Relaxed surfaces of Ti3Mo13 (Amm2)

Miller indices refer to the conventional cell with roughly a = 6.3 Å, b = 8.9 Å, c = 9.0 Å. A slab's termination, or an adsorbate's site, needn't be the most stable one. Unless it was free, the lattice is the bulk crystal's, which may come from another functional.

A (001) slab (39 Mo and 9 Ti atoms), relaxed in r2SCAN with the first 16 atoms held:
48
Lattice="6.3023 0 0 0 8.8885 0 0 0 25.8964" pbc="T T F"
Mo 3.151 0 11.849
Mo 1.579 2.223 11.849
Mo 4.723 2.223 11.849
Mo 0 4.444 11.828
Mo 3.151 4.444 11.807
Mo 1.579 6.665 11.849
Mo 4.723 6.665 11.849
Ti 0 0 11.878
Mo 1.583 0 14.089
Mo 4.72 0 14.089
Mo 0 2.208 14.065
Mo 3.151 2.213 14.06
Ti 1.59 4.444 14.054
Ti 4.712 4.444 14.054
Mo 0 6.68 14.065
Mo 3.151 6.675 14.06
Mo 0 0 7.391
Mo 3.151 0 7.406
Ti 0 4.444 7.373
Mo 1.588 2.161 7.489
Mo 4.714 2.161 7.489
Mo 3.151 4.444 7.463
Mo 1.588 6.728 7.489
Mo 4.714 6.728 7.489
Ti 1.586 0 9.609
Ti 4.716 0 9.609
Mo 0 2.234 9.589
Mo 3.151 2.215 9.591
Mo 1.583 4.444 9.598
Mo 4.72 4.444 9.598
Mo 0 6.654 9.589
Mo 3.151 6.674 9.591
Mo 0 0 16.314
Mo 3.151 0 16.302
Mo 1.579 2.217 16.311
Mo 4.723 2.217 16.311
Ti 0 4.444 16.317
Mo 3.151 4.444 16.31
Mo 1.579 6.672 16.311
Mo 4.723 6.672 16.311
Mo 0 2.313 18.415
Mo 3.151 2.292 18.444
Mo 0 6.575 18.415
Mo 3.151 6.597 18.444
Ti 1.567 0 18.512
Ti 4.735 0 18.512
Mo 1.604 4.444 18.476
Mo 4.698 4.444 18.476

A (001) slab (39 Mo and 9 Ti atoms), relaxed in r2SCAN with the first 16 atoms held:
48
Lattice="6.3023 0 0 0 8.8885 0 0 0 25.897" pbc="T T F"
Mo 1.583 0 11.843
Mo 4.72 0 11.843
Mo 0 2.208 11.819
Mo 3.151 2.213 11.814
Ti 1.59 4.444 11.807
Ti 4.712 4.444 11.807
Mo 0 6.68 11.819
Mo 3.151 6.675 11.814
Mo 0 0 14.039
Mo 3.151 0 14.019
Mo 1.579 2.221 14.061
Mo 4.723 2.221 14.061
Ti 0 4.444 14.09
Mo 3.151 4.444 14.06
Mo 1.579 6.668 14.061
Mo 4.723 6.668 14.061
Ti 1.629 0 7.342
Ti 4.673 0 7.342
Mo 3.151 2.274 7.43
Mo 3.151 6.615 7.43
Mo 0 2.241 7.469
Mo 1.57 4.444 7.477
Mo 4.732 4.444 7.477
Mo 0 6.647 7.469
Ti 0 0 9.596
Mo 3.151 0 9.571
Mo 1.579 2.209 9.588
Mo 4.724 2.209 9.588
Mo 0 4.444 9.576
Mo 3.151 4.444 9.564
Mo 1.579 6.679 9.588
Mo 4.724 6.679 9.588
Ti 1.586 0 16.285
Ti 4.717 0 16.285
Mo 0 2.218 16.3
Mo 3.151 2.224 16.294
Mo 1.577 4.444 16.312
Mo 4.725 4.444 16.312
Mo 0 6.67 16.3
Mo 3.151 6.665 16.294
Mo 1.598 2.214 18.413
Mo 4.704 2.214 18.413
Mo 0 4.444 18.44
Mo 3.151 4.444 18.402
Mo 1.598 6.674 18.413
Mo 4.704 6.674 18.413
Mo 3.151 0 18.468
Ti 0 0 18.603

A (111) slab (39 Mo and 9 Ti atoms), relaxed in r2SCAN with the first 16 atoms held:
48
Lattice="6.2945 0 0 0.0187 8.9073 0 0 0 25.8653" pbc="T T F"
Mo 3.184 0.012 11.825
Mo 4.742 2.242 11.826
Ti 1.613 2.261 11.822
Mo 0.033 4.479 11.811
Mo 3.204 4.487 11.804
Mo 1.606 6.69 11.823
Mo 4.745 6.682 11.825
Ti 6.31 8.905 11.839
Mo 3.184 2.246 14.047
Ti 1.613 4.471 14.029
Mo 4.742 4.467 14.049
Mo 0.026 6.709 14.038
Mo 3.189 6.706 14.041
Mo 1.587 0.017 14.054
Mo 4.726 0.015 14.062
Mo 0.018 2.242 14.051
Mo 0.016 0.071 7.402
Mo 3.234 0.065 7.433
Ti 0.01 4.419 7.368
Ti 1.65 6.786 7.404
Mo 1.611 2.169 7.456
Mo 4.738 2.196 7.464
Mo 3.205 4.447 7.458
Mo 4.739 6.718 7.468
Ti 1.614 0.006 9.591
Mo 4.753 0.017 9.592
Mo 3.188 2.242 9.589
Mo 0.032 2.257 9.582
Mo 1.611 4.479 9.567
Mo 4.752 4.458 9.589
Mo 0.041 6.69 9.57
Mo 3.205 6.709 9.577
Mo 0.008 0.02 16.296
Mo 3.18 0.03 16.282
Mo 1.587 2.232 16.301
Mo 4.721 2.236 16.284
Mo 3.171 4.471 16.292
Ti 6.29 4.462 16.28
Ti 1.608 6.722 16.274
Mo 4.742 6.694 16.293
Mo 4.746 0.023 18.417
Mo 0.016 2.299 18.403
Mo 3.172 2.272 18.429
Mo 1.599 4.526 18.432
Mo 4.699 4.459 18.426
Mo 6.287 6.624 18.427
Mo 3.215 6.669 18.448
Ti 1.61 8.889 18.481

A (010) slab (39 Mo and 9 Ti atoms), relaxed in r2SCAN with the first 16 atoms held:
48
Lattice="6.3023 0 0 0 8.915 0 0 0 25.8246" pbc="T T F"
Mo 0 2.191 11.822
Mo 3.151 2.186 11.817
Mo 1.579 4.433 11.809
Mo 4.723 4.433 11.809
Mo 0 6.649 11.794
Mo 3.151 6.644 11.799
Mo 1.579 8.89 11.807
Mo 4.723 8.89 11.807
Ti 0 0.004 14.03
Mo 1.583 2.215 14.03
Mo 4.72 2.215 14.03
Mo 0 4.412 14.03
Mo 3.151 4.391 14.03
Ti 1.59 6.637 14.03
Ti 4.712 6.637 14.03
Mo 3.151 8.89 14.03
Mo 0 2.224 7.394
Mo 3.151 2.171 7.388
Mo 1.596 4.402 7.445
Mo 4.706 4.402 7.445
Mo 3.151 6.651 7.421
Mo 1.569 0.004 7.453
Mo 4.733 0.004 7.453
Mo 0 6.617 7.452
Ti 1.587 2.186 9.585
Ti 4.716 2.186 9.585
Ti 0 4.444 9.584
Mo 3.151 4.422 9.555
Mo 1.584 6.668 9.563
Mo 4.718 6.668 9.563
Mo 0 8.881 9.556
Mo 3.151 8.86 9.571
Mo 1.575 8.894 16.249
Mo 4.728 8.894 16.249
Mo 0 2.2 16.273
Mo 3.151 2.175 16.261
Mo 1.576 4.425 16.273
Mo 4.726 4.425 16.273
Mo 0 6.649 16.261
Mo 3.151 6.655 16.256
Ti 1.637 2.14 18.447
Ti 4.665 2.14 18.447
Mo 3.151 4.481 18.372
Mo 1.578 6.707 18.38
Mo 4.724 6.707 18.38
Mo 0 8.824 18.413
Mo 3.151 8.804 18.38
Ti 0 4.533 18.471

A (011) slab (26 Mo and 6 Ti atoms), relaxed in r2SCAN with the first 16 atoms held:
32
Lattice="6.3023 0 0 0 6.2945 0 0 0 25.7211" pbc="T T F"
Mo 0 3.105 10.489
Mo 3.151 3.091 10.474
Mo 0 6.268 10.485
Mo 3.151 6.261 10.485
Mo 1.579 1.552 12.077
Mo 4.723 1.552 12.077
Ti 1.59 4.682 12.06
Ti 4.712 4.682 12.06
Mo 3.151 3.111 13.644
Ti 0 0.003 13.671
Mo 0 3.111 13.652
Mo 3.151 6.277 13.651
Mo 1.583 1.569 15.232
Mo 4.72 1.569 15.232
Mo 1.579 4.707 15.226
Mo 4.723 4.707 15.226
Ti 0 0.09 7.343
Mo 3.151 3.38 7.44
Mo 0 2.897 7.478
Mo 3.151 5.979 7.469
Mo 1.568 1.553 8.915
Mo 4.734 1.553 8.915
Mo 1.554 4.7 8.941
Mo 4.749 4.7 8.941
Mo 3.151 3.133 16.8
Mo 0 3.156 16.783
Mo 0 6.259 16.763
Mo 3.151 6.281 16.832
Mo 1.314 1.55 18.256
Mo 4.988 1.55 18.256
Ti 1.616 4.713 18.314
Ti 4.686 4.713 18.314

A (110) slab (52 Mo and 12 Ti atoms), relaxed in r2SCAN with the first 32 atoms held:
64
Lattice="8.915 0 0 0 10.8961 0 0 0 23.712" pbc="T T F"
Ti 2.278 0.92 9.944
Mo 6.7 0.915 9.938
Mo 2.271 3.643 9.927
Mo 6.729 3.628 9.937
Mo 2.243 6.355 9.927
Ti 6.735 6.351 9.921
Mo 2.266 9.072 9.94
Mo 6.724 9.095 9.924
Mo 0.025 1.823 11.217
Mo 4.524 1.823 11.217
Mo 0.025 4.546 11.214
Mo 4.482 4.544 11.216
Mo 0.046 7.271 11.217
Ti 4.453 7.271 11.217
Mo 0.025 9.996 11.221
Mo 4.482 9.998 11.219
Mo 2.271 0.003 12.508
Mo 6.729 0.017 12.498
Ti 2.278 2.726 12.491
Mo 6.7 2.73 12.497
Mo 6.724 5.447 12.511
Mo 2.266 5.469 12.495
Mo 2.243 8.186 12.508
Ti 6.735 8.19 12.514
Mo 0.025 0.918 13.786
Mo 4.482 0.92 13.785
Mo 4.503 3.645 13.788
Ti 8.911 3.645 13.788
Mo 0.025 6.372 13.79
Mo 4.482 6.37 13.791
Mo 0.066 9.093 13.788
Mo 4.482 9.093 13.788
Ti 2.38 9.856 7.447
Mo 2.255 1.844 7.538
Ti 6.722 4.453 7.491
Mo 2.269 7.174 7.539
Mo 6.734 7.289 7.532
Mo 6.723 1.708 7.566
Mo 2.268 4.437 7.564
Mo 6.665 9.847 7.554
Mo 4.492 2.687 8.637
Mo 4.46 8.121 8.634
Ti -0.001 10.853 8.629
Mo 0.024 2.709 8.663
Mo 0.062 5.402 8.662
Mo 4.475 5.405 8.669
Mo 0.038 8.124 8.651
Mo 4.515 10.842 8.666
Mo 2.235 10.049 15.047
Ti 6.738 10.04 15.047
Mo 2.28 1.847 15.082
Mo 6.717 1.887 15.086
Ti 2.27 4.611 15.088
Mo 6.709 4.62 15.063
Mo 2.264 7.327 15.098
Mo 6.733 7.31 15.089
Mo 8.9 5.545 16.147
Mo 4.496 8.243 16.145
Mo 0.068 0.146 16.18
Mo 0.027 2.765 16.182
Mo 4.468 2.872 16.153
Mo 4.541 5.566 16.154
Mo 0.035 8.261 16.163
Ti 4.389 0.153 16.286

A (101) slab (52 Mo and 12 Ti atoms), relaxed in r2SCAN with the first 32 atoms held:
64
Lattice="8.8885 0 0 0 10.9177 0 0 0 23.7343" pbc="T T F"
Mo 4.444 0.038 9.936
Ti 0 2.778 9.946
Mo 0 5.513 9.925
Mo 4.444 5.479 9.949
Mo 0 8.196 9.949
Ti 4.444 8.22 9.923
Mo 4.444 2.745 9.961
Ti 0 10.914 9.966
Mo 2.223 0.931 11.238
Mo 6.665 0.931 11.238
Mo 2.231 3.674 11.225
Mo 6.658 3.674 11.225
Mo 2.221 6.387 11.233
Mo 6.668 6.387 11.233
Mo 2.208 9.128 11.228
Mo 6.68 9.128 11.228
Mo 0 1.839 12.522
Mo 4.444 1.873 12.498
Ti 0 4.58 12.496
Mo 4.444 4.556 12.522
Mo 0 7.315 12.51
Ti 4.444 7.274 12.539
Mo 0 10.023 12.534
Ti 4.444 10.055 12.52
Mo 2.213 0.034 13.798
Mo 6.675 0.034 13.798
Mo 2.223 2.747 13.806
Mo 6.665 2.747 13.806
Mo 2.236 5.489 13.801
Mo 6.652 5.489 13.801
Mo 2.221 8.209 13.811
Mo 6.668 8.209 13.811
Ti 0 0.884 7.396
Ti 4.444 3.482 7.47
Mo 0 3.719 7.547
Mo 0 6.278 7.548
Ti 4.444 6.38 7.51
Mo 4.444 0.804 7.57
Mo 0 9.065 7.585
Mo 4.444 9.163 7.564
Mo 2.233 1.808 8.662
Mo 6.656 1.808 8.662
Mo 2.228 4.548 8.679
Mo 6.66 4.548 8.679
Mo 2.206 7.273 8.66
Mo 6.683 7.273 8.66
Mo 2.191 9.997 8.67
Mo 6.697 9.997 8.67
Mo 0 0.937 15.073
Ti 4.444 0.989 15.103
Ti 0 3.643 15.141
Mo 4.444 3.731 15.102
Ti 0 6.449 15.088
Mo 4.444 6.462 15.104
Mo 0 9.182 15.091
Mo 4.444 9.152 15.088
Mo 2.156 1.966 16.179
Mo 6.733 1.966 16.179
Mo 2.281 4.681 16.179
Mo 6.607 4.681 16.179
Mo 2.264 7.412 16.186
Mo 6.625 7.412 16.186
Mo 2.247 10.125 16.167
Mo 6.641 10.125 16.167

A (211) slab (52 Mo and 12 Ti atoms), relaxed in r2SCAN with the first 20 atoms held:
64
Lattice="6.2945 0 0 0.0374 14.0784 0 0 0 25.9653" pbc="T T F"
Mo 1.606 3.529 11.572
Mo 4.745 3.522 11.571
Mo 1.625 10.571 11.577
Mo 4.763 10.567 11.584
Ti 0.016 5.626 12.288
Mo 3.202 5.643 12.279
Mo 0.055 12.684 12.278
Mo 3.221 12.689 12.276
Ti 1.613 0.726 12.963
Mo 4.742 0.717 12.98
Ti 1.632 7.778 12.988
Mo 4.761 7.759 12.986
Mo 0.026 2.847 13.679
Mo 3.189 2.843 13.681
Mo 0.052 9.886 13.679
Mo 3.222 9.895 13.674
Mo 1.606 4.943 14.395
Mo 4.745 4.939 14.402
Mo 1.625 11.979 14.389
Mo 4.763 11.972 14.389
Ti 1.617 4.987 7.51
Mo 4.777 5.14 7.562
Mo 0.042 7.043 8.098
Mo 3.229 7.06 8.13
Mo 3.194 0.116 8.243
Mo 0.013 0.191 8.21
Mo 1.603 2.041 8.771
Mo 4.753 2.038 8.765
Mo 1.633 9.096 8.833
Mo 4.748 9.086 8.852
Mo 3.195 4.233 9.423
Ti 0.04 11.205 9.364
Mo 0.031 4.238 9.45
Mo 3.205 11.206 9.472
Mo 4.778 13.368 10.14
Ti 1.629 6.336 10.163
Mo 4.755 6.359 10.205
Ti 1.647 13.395 10.181
Mo 0.015 1.444 10.881
Mo 3.204 1.449 10.879
Mo 0.042 8.484 10.87
Mo 3.202 8.472 10.877
Mo 3.167 0.001 15.089
Mo 3.204 7.048 15.078
Mo 0.027 7.062 15.113
Ti 6.323 14.068 15.083
Mo 4.734 2.113 15.753
Ti 1.604 2.15 15.787
Ti 1.624 9.193 15.788
Mo 4.765 9.194 15.837
Mo 0.023 4.237 16.538
Mo 3.192 4.259 16.515
Mo 0.038 11.364 16.488
Mo 3.18 11.359 16.526
Mo 1.627 13.384 17.145
Mo 4.727 13.401 17.112
Mo 1.597 6.428 17.177
Mo 4.726 6.407 17.183
Mo 0.009 1.401 17.819
Mo 3.188 1.431 17.843
Mo 3.214 8.28 17.752
Ti 6.271 8.426 17.853
Mo 4.772 3.293 18.415
Ti 1.594 3.469 18.447

A (122) slab (52 Mo and 12 Ti atoms), relaxed in r2SCAN with the first 20 atoms held:
64
Lattice="6.2945 0 0 0.0187 14.0889 0 0 0 25.9515" pbc="T T F"
Mo 0.026 1.422 11.562
Mo 3.189 1.421 11.566
Ti 0.016 8.449 11.598
Mo 3.202 8.458 11.58
Mo 1.606 6.342 12.283
Mo 4.745 6.336 12.287
Ti 1.632 13.385 12.262
Mo 4.761 13.388 12.281
Mo 0.033 4.242 12.97
Mo 3.204 4.246 12.961
Mo 0.036 11.278 12.987
Mo 3.202 11.28 12.981
Ti 1.613 2.141 13.682
Mo 4.742 2.124 13.692
Mo 1.606 9.167 13.693
Mo 4.745 9.168 13.701
Mo 3.184 0.007 14.396
Ti 6.291 -0.001 14.413
Mo 0.026 7.061 14.378
Mo 3.189 7.059 14.382
Mo 0.071 13.893 7.559
Mo 3.192 13.947 7.567
Mo 1.632 12.003 8.114
Mo 4.777 11.995 8.134
Ti 1.68 5.02 8.2
Mo 4.716 4.845 8.279
Ti 0.02 2.825 8.707
Mo 3.205 2.881 8.795
Mo 0.021 9.919 8.835
Mo 3.243 9.914 8.801
Ti 1.652 7.84 9.413
Mo 4.76 7.863 9.444
Mo 1.607 0.702 9.451
Mo 4.74 0.695 9.456
Mo 0.037 5.653 10.136
Mo 3.204 5.668 10.148
Mo 0.051 12.675 10.196
Mo 3.234 12.68 10.19
Mo 1.608 3.535 10.86
Mo 4.755 3.504 10.903
Ti 1.64 10.576 10.891
Mo 4.767 10.574 10.89
Mo 4.747 4.945 15.088
Ti 1.605 4.954 15.078
Mo 1.611 11.968 15.09
Mo 4.742 11.975 15.061
Mo 0.009 2.844 15.772
Mo 3.181 2.839 15.764
Mo 0.035 9.867 15.824
Mo 3.193 9.874 15.8
Mo 1.589 0.713 16.521
Mo 4.729 0.697 16.526
Ti 1.639 7.718 16.498
Mo 4.706 7.707 16.481
Mo 3.222 5.598 17.151
Mo 0.044 12.679 17.182
Mo 3.189 12.658 17.188
Ti 6.242 5.593 17.264
Mo 4.779 10.757 17.713
Mo 1.595 3.479 17.843
Mo 4.71 3.471 17.836
Ti 1.609 10.645 17.804
Mo 0.036 1.548 18.415
Mo 3.136 1.57 18.399

A (013) slab (52 Mo and 12 Ti atoms), relaxed in r2SCAN with the first 20 atoms held:
64
Lattice="6.3023 0 0 0 14.0582 0 0 0 25.9674" pbc="T T F"
Mo 0 1.402 11.575
Mo 3.151 1.396 11.572
Ti 0 8.431 11.619
Mo 3.151 8.422 11.591
Mo 1.579 6.314 12.297
Mo 4.723 6.314 12.297
Ti 1.59 13.336 12.273
Ti 4.712 13.336 12.273
Mo 0 4.2 12.981
Mo 3.151 4.194 12.961
Mo 0 11.219 12.993
Mo 3.151 11.222 12.987
Mo 1.579 2.101 13.705
Mo 4.723 2.101 13.705
Mo 1.583 9.132 13.716
Mo 4.72 9.132 13.716
Ti 0 0.001 14.438
Mo 0 7.03 14.393
Mo 3.151 7.024 14.39
Mo 3.151 14.05 14.41
Mo 0 13.899 7.584
Mo 3.151 13.938 7.587
Mo 1.576 11.959 8.148
Mo 4.726 11.959 8.148
Mo 1.613 4.878 8.303
Mo 4.689 4.878 8.303
Ti 0 2.838 8.699
Mo 3.151 2.898 8.777
Mo 0 9.901 8.823
Mo 3.151 9.907 8.768
Ti 1.599 7.798 9.377
Ti 4.703 7.798 9.377
Mo 1.583 0.689 9.457
Mo 4.719 0.689 9.457
Mo 0 5.601 10.174
Mo 3.151 5.618 10.17
Mo 0 12.608 10.193
Mo 3.151 12.593 10.179
Mo 1.58 3.481 10.91
Mo 4.722 3.481 10.91
Mo 1.582 10.514 10.898
Mo 4.72 10.514 10.898
Ti 1.585 4.924 15.09
Ti 4.717 4.924 15.09
Mo 1.582 11.927 15.1
Mo 4.72 11.927 15.1
Mo 0 2.812 15.779
Mo 3.151 2.815 15.775
Mo 0 9.813 15.84
Mo 3.151 9.811 15.813
Mo 1.599 7.655 16.483
Mo 4.703 7.655 16.483
Mo 1.58 0.693 16.558
Mo 4.722 0.693 16.558
Mo 3.151 5.642 17.186
Mo 3.151 12.628 17.171
Mo 0 12.656 17.173
Ti 0 5.668 17.297
Mo 1.59 3.473 17.842
Mo 4.712 3.473 17.842
Ti 1.562 10.602 17.798
Ti 4.74 10.602 17.798
Mo 3.151 1.567 18.428
Mo 0 1.574 18.453

A (031) slab (52 Mo and 12 Ti atoms), relaxed in r2SCAN with the first 20 atoms held:
64
Lattice="6.3023 0 0 0 14.0917 0 0 0 25.9371" pbc="T T F"
Mo 0 7.015 11.547
Ti 0 0.004 11.574
Mo 3.151 7.008 11.551
Mo 3.151 14.068 11.565
Mo 1.583 2.102 12.271
Mo 4.72 2.102 12.271
Mo 1.579 9.138 12.267
Mo 4.723 9.138 12.267
Mo 0 4.186 12.964
Mo 3.151 4.167 12.957
Mo 0 11.236 12.98
Mo 3.151 11.233 12.973
Ti 1.59 6.299 13.666
Ti 4.712 6.299 13.666
Mo 1.579 13.367 13.675
Mo 4.723 13.367 13.675
Mo 0 1.383 14.359
Mo 3.151 1.376 14.362
Mo 3.151 8.436 14.376
Ti 0 8.464 14.386
Mo 0 8.647 7.547
Mo 3.151 8.624 7.536
Mo 1.577 10.536 8.115
Mo 4.725 10.536 8.115
Ti 1.631 3.413 8.207
Ti 4.671 3.413 8.207
Ti 0 5.659 8.69
Mo 3.151 5.542 8.804
Mo 3.151 12.65 8.786
Mo 0 12.674 8.818
Mo 1.588 0.561 9.448
Mo 4.714 0.561 9.448
Mo 1.589 7.747 9.445
Mo 4.714 7.747 9.445
Mo 0 2.765 10.133
Mo 3.151 2.737 10.157
Mo 0 9.841 10.194
Mo 3.151 9.821 10.189
Mo 1.578 4.909 10.842
Mo 4.725 4.909 10.842
Ti 1.589 11.942 10.885
Ti 4.713 11.942 10.885
Mo 1.584 10.56 15.042
Mo 4.718 10.56 15.042
Mo 1.574 3.489 15.076
Mo 4.728 3.489 15.076
Mo 0 5.594 15.762
Mo 3.151 5.603 15.755
Mo 3.151 12.626 15.764
Mo 0 12.654 15.795
Ti 1.637 0.714 16.498
Ti 4.666 0.714 16.498
Mo 1.578 7.749 16.486
Mo 4.725 7.749 16.486
Mo 3.151 2.891 17.131
Ti 0 2.935 17.236
Mo 0 9.887 17.188
Mo 3.151 9.896 17.192
Mo 1.571 11.789 17.704
Mo 4.731 11.789 17.704
Mo 1.586 5.003 17.824
Mo 4.716 5.003 17.824
Mo 0 6.928 18.393
Mo 3.151 6.91 18.371

A (120) slab (39 Mo and 9 Ti atoms), relaxed in r2SCAN with the first 16 atoms held:
48
Lattice="8.9073 0 0 4.446 7.7184 0 0 0 24.6981" pbc="T T F"
Mo 2.24 1.242 10.989
Mo 6.688 1.242 10.996
Mo 4.466 5.106 10.982
Ti 8.892 5.145 10.989
Ti 2.251 3.819 11.905
Mo 6.68 3.833 11.896
Mo 4.45 7.693 11.894
Mo 8.905 7.706 11.901
Mo 4.48 2.513 12.805
Mo 8.913 2.534 12.817
Mo 6.696 6.401 12.794
Mo 11.136 6.408 12.805
Mo 2.239 1.266 13.714
Mo 6.679 1.27 13.709
Ti 4.461 5.096 13.705
Mo 8.914 5.124 13.716
Ti 4.353 2.612 7.517
Mo 9.01 2.634 7.598
Mo 11.085 6.296 7.632
Mo 6.714 6.379 7.593
Mo 2.192 1.224 8.383
Ti 6.749 1.239 8.355
Mo 8.882 5.121 8.364
Mo 4.468 5.16 8.399
Mo 2.248 3.794 9.082
Mo 6.674 3.81 9.114
Mo 4.461 7.667 9.146
Mo 8.911 7.696 9.107
Mo 4.471 2.53 10.068
Ti 8.902 2.524 10.082
Mo 6.682 6.408 10.066
Mo 11.118 6.408 10.075
Mo 2.255 3.825 14.623
Mo 6.679 3.834 14.639
Ti 4.448 7.705 14.619
Mo 8.925 7.697 14.644
Mo 8.903 2.551 15.543
Mo 4.478 2.532 15.574
Ti 6.706 6.411 15.635
Mo 11.138 6.432 15.559
Mo 2.189 1.309 16.318
Mo 6.749 1.269 16.344
Mo 8.967 5.052 16.311
Mo 4.424 5.11 16.359
Mo 2.276 3.844 17.085
Mo 6.671 3.894 17.082
Mo 4.485 7.663 17.114
Ti 8.913 7.679 17.181
